Relaxed structures from a DFT study of XeF2 adsorbed on dried amorphous SiO2, with strained, exposed Si and 1.4 free OH per nm²

They can include metastable forms and reference structures, such as a clean host or a free molecule. Learned potentials proposed many of the starting structures, and made any amorphous part.

A slab (F2H8O58Si29Xe), relaxed in r2SCAN+rVV10 with the first 34 atoms held:
98
Lattice="12.0481 0 0 -0.1842 12.0409 0 0 0 31" pbc="T T F"
H 6.495 8.504 5
H 1.397 2.37 5.221
H 5.891 4.253 5.189
H 11.44 11.547 5.236
O 0.269 11.591 5.618
O 0.771 2.226 5.933
O 8.161 3.645 6.092
H 10.633 4.226 6.212
Si 6.606 3.958 6.436
Si 6.571 8.685 6.449
Si 0.771 0.764 6.654
O 7.192 10.182 6.744
H 2.94 4.14 6.884
Si 9.444 3.98 7.027
O 5.941 2.668 7.147
O 7.549 7.546 7.092
O 5.076 8.57 7.086
O 2.237 0.405 7.21
O 6.488 5.182 7.481
O 9.145 0.083 7.704
O 11.695 0.874 7.784
O 9.067 5.368 7.81
O 3.884 10.753 7.875
O 9.703 2.679 7.951
Si 7.654 6.183 7.968
Si 7.948 10.878 8
Si 3.326 0.06 8.346
Si 10.2 1.178 8.301
Si 4.285 9.267 8.312
O 8.806 9.659 8.647
O 2.967 8.441 8.835
O 6.863 11.426 9.101
O 5.329 9.28 9.562
O 2.308 11.819 9.685
Si 3.011 4.277 8.364
O 3.081 5.872 8.534
Si 5.365 2.487 8.63
O 4.484 1.139 8.657
O 4.375 3.691 9.02
O 1.786 3.607 9.218
O 6.692 2.566 9.542
O 7.373 6.417 9.543
Si 2.875 7.036 9.605
O 10.407 1.05 9.881
Si 9.166 9.508 10.243
O 1.422 6.786 10.286
O 10.648 10.055 10.552
O 9.186 3.193 10.717
O 4.111 7.117 10.663
Si 7.114 11.604 10.693
Si 7.707 2.525 10.777
Si 1.374 3.284 10.764
O 9.027 7.986 10.768
O 11.819 3.104 10.853
O 8.082 0.952 11.003
Si 10.48 2.214 11.004
Si 7.731 7.032 10.992
Si 5.049 8.426 10.955
O 8.068 10.369 11.078
Si 2.037 0.262 11.169
O 2.09 1.904 11.268
O 6.467 7.913 11.518
O 0.333 11.847 11.477
O 1.765 4.593 11.689
O 5.847 11.78 11.691
Si 1.2 6.134 11.756
Si 11.335 10.668 11.896
O 6.94 3.123 12.041
O 4.283 9.361 12.017
O 8.044 5.915 12.114
O 11.725 6.09 12.326
O 2.833 11.624 12.275
O 10.446 1.47 12.421
O 0.234 9.475 12.486
O 1.942 7.237 12.722
O 10.149 11.149 12.896
Si 3.609 10.413 13.041
Si 6.291 0.022 13.318
Si 9.393 0.485 13.335
Si 1.19 8.539 13.394
O 7.713 11.684 13.525
Si 7.33 2.748 13.575
Si 8.18 5.723 13.731
O 6.152 1.581 13.868
O 8.683 1.955 13.862
Si 11.35 6.326 13.911
O 2.446 9.531 13.869
O 4.851 11.127 13.899
O 9.752 6.106 14.08
O 7.614 4.249 14.202
O 0.064 7.746 14.352
H 7.407 7.687 14.463
O 7.235 6.748 14.556
O -0.059 5.143 14.847
F 10.259 0.484 14.89
Xe 11.956 1.862 15.091
H 0.842 5.281 15.147
F 1.495 2.906 15.447

A slab (F2H8O58Si29Xe), relaxed in r2SCAN+rVV10 with the first 34 atoms held:
98
Lattice="12.0481 0 0 -0.1842 12.0409 0 0 0 31" pbc="T T F"
H 6.495 8.504 5
H 1.397 2.37 5.221
H 5.891 4.253 5.189
H 11.44 11.547 5.236
O 0.269 11.591 5.618
O 0.771 2.226 5.933
O 8.161 3.645 6.092
H 10.633 4.226 6.212
Si 6.606 3.958 6.436
Si 6.571 8.685 6.449
Si 0.771 0.764 6.654
O 7.192 10.182 6.744
H 2.94 4.14 6.884
Si 9.444 3.98 7.027
O 5.941 2.668 7.147
O 7.549 7.546 7.092
O 5.076 8.57 7.086
O 2.237 0.405 7.21
O 6.488 5.182 7.481
O 9.145 0.083 7.704
O 11.695 0.874 7.784
O 9.067 5.368 7.81
O 3.884 10.753 7.875
O 9.703 2.679 7.951
Si 7.654 6.183 7.968
Si 7.948 10.878 8
Si 3.326 0.06 8.346
Si 10.2 1.178 8.301
Si 4.285 9.267 8.312
O 8.806 9.659 8.647
O 2.967 8.441 8.835
O 6.863 11.426 9.101
O 5.329 9.28 9.562
O 2.308 11.819 9.685
Si 2.975 4.291 8.353
O 3.076 5.883 8.517
Si 5.34 2.504 8.633
O 4.485 1.14 8.651
O 4.327 3.69 9.009
O 1.734 3.645 9.2
O 6.589 2.644 9.648
O 7.401 6.398 9.555
Si 2.867 7.039 9.597
O 10.456 1.074 9.87
O 1.403 6.8 10.253
Si 9.113 9.523 10.276
O 9.158 3.24 10.559
O 4.096 7.117 10.664
O 10.529 10.165 10.72
Si 7.069 11.616 10.683
Si 7.721 2.514 10.77
Si 1.355 3.318 10.755
O 9.02 7.993 10.782
O 8.105 0.936 10.867
Si 10.445 2.288 10.93
O 11.8 3.151 10.88
Si 7.748 7.002 11.02
Si 5.054 8.414 10.952
O 7.957 10.334 11.081
Si 2.028 0.293 11.162
O 2.101 1.939 11.219
O 6.454 7.857 11.517
O 0.312 11.915 11.494
O 5.788 11.906 11.646
O 1.77 4.633 11.665
Si 1.19 6.178 11.736
O 4.307 9.382 12.003
Si 11.338 10.756 12.005
O 7.182 2.961 12.2
O 8.089 5.891 12.151
O 10.208 1.581 12.341
O 11.722 6.14 12.304
O 2.825 11.643 12.259
O 0.232 9.553 12.548
O 1.94 7.299 12.672
Si 3.608 10.429 13.018
O 10.258 11.316 13.139
Si 9.327 0.501 13.23
Si 6.265 0.051 13.28
O 7.694 11.687 13.313
Si 1.2 8.574 13.41
Si 7.527 2.635 13.759
Si 8.301 5.676 13.769
Si 11.432 6.343 13.92
O 2.471 9.55 13.863
O 4.847 11.159 13.866
O 6.246 1.548 13.991
F 1.453 2.739 14.121
O 9.834 6.134 14.116
O 8.803 1.714 14.246
Xe 3.315 3.465 14.319
O 7.924 4.14 14.264
O 0.093 7.78 14.359
F 5.171 4.216 14.528
H 0.081 4.307 14.607
O 7.344 6.674 14.607
O 0.219 5.245 14.775
H 6.476 6.325 14.825

A slab (F2H8O58Si29Xe), relaxed in r2SCAN+rVV10 with the first 34 atoms held:
98
Lattice="12.0481 0 0 -0.1842 12.0409 0 0 0 31" pbc="T T F"
H 6.495 8.504 5
H 1.397 2.37 5.221
H 5.891 4.253 5.189
H 11.44 11.547 5.236
O 0.269 11.591 5.618
O 0.771 2.226 5.933
O 8.161 3.645 6.092
H 10.633 4.226 6.212
Si 6.606 3.958 6.436
Si 6.571 8.685 6.449
Si 0.771 0.764 6.654
O 7.192 10.182 6.744
H 2.94 4.14 6.884
Si 9.444 3.98 7.027
O 5.941 2.668 7.147
O 7.549 7.546 7.092
O 5.076 8.57 7.086
O 2.237 0.405 7.21
O 6.488 5.182 7.481
O 9.145 0.083 7.704
O 11.695 0.874 7.784
O 9.067 5.368 7.81
O 3.884 10.753 7.875
O 9.703 2.679 7.951
Si 7.654 6.183 7.968
Si 7.948 10.878 8
Si 3.326 0.06 8.346
Si 10.2 1.178 8.301
Si 4.285 9.267 8.312
O 8.806 9.659 8.647
O 2.967 8.441 8.835
O 6.863 11.426 9.101
O 5.329 9.28 9.562
O 2.308 11.819 9.685
Si 2.936 4.262 8.374
Si 5.337 2.514 8.621
O 3.018 5.856 8.561
O 4.496 1.136 8.661
O 4.304 3.676 9.018
O 1.705 3.562 9.215
O 6.674 2.716 9.502
O 7.401 6.446 9.54
Si 2.876 7.04 9.627
O 10.362 1.012 9.887
Si 9.22 9.559 10.234
O 1.462 6.777 10.374
O 10.754 9.978 10.498
Si 7.674 2.652 10.743
O 4.137 7.129 10.658
Si 7.142 11.67 10.683
Si 1.342 3.204 10.778
O 9.205 3.211 10.754
O 9.037 8.057 10.787
O 7.97 1.08 10.951
O 11.802 2.942 10.988
Si 7.752 7.088 10.978
Si 5.065 8.44 10.957
Si 10.408 2.125 11.057
O 8.219 10.531 11.088
Si 2.073 0.231 11.18
O 2.119 1.858 11.259
O 6.496 7.966 11.496
O 0.386 11.747 11.473
O 1.784 4.499 11.676
O 5.864 11.791 11.685
Si 1.278 6.042 11.814
Si 11.634 10.378 11.8
O 6.902 3.333 11.967
O 4.343 9.381 12.04
O 8.078 5.98 12.094
O 0.655 9.196 12.116
O 2.873 11.608 12.278
O 10.199 1.3 12.447
O 11.794 6.025 12.365
O 2.113 7.03 12.826
Si 3.658 10.423 13.061
O 10.665 10.684 13.078
Si 6.211 0.194 13.279
Si 1.391 8.408 13.339
Si 7.127 3.058 13.542
Si 9.149 0.974 13.642
O 7.659 11.995 13.56
Si 8.154 5.925 13.718
O 6.041 1.782 13.754
Si 11.395 6.331 13.929
O 2.539 9.481 13.88
O 4.857 11.238 13.903
O 8.542 2.422 13.988
O 9.769 6.135 14.083
O 7.327 4.554 14.174
O 0.128 7.789 14.242
O 7.342 7.143 14.374
Xe 9.693 9.582 14.505
F 9.995 0.52 14.889
O 0.053 5.306 14.963
H 7.712 7.601 15.148
H 11.619 4.514 15.206
F 8.724 8.617 16.033
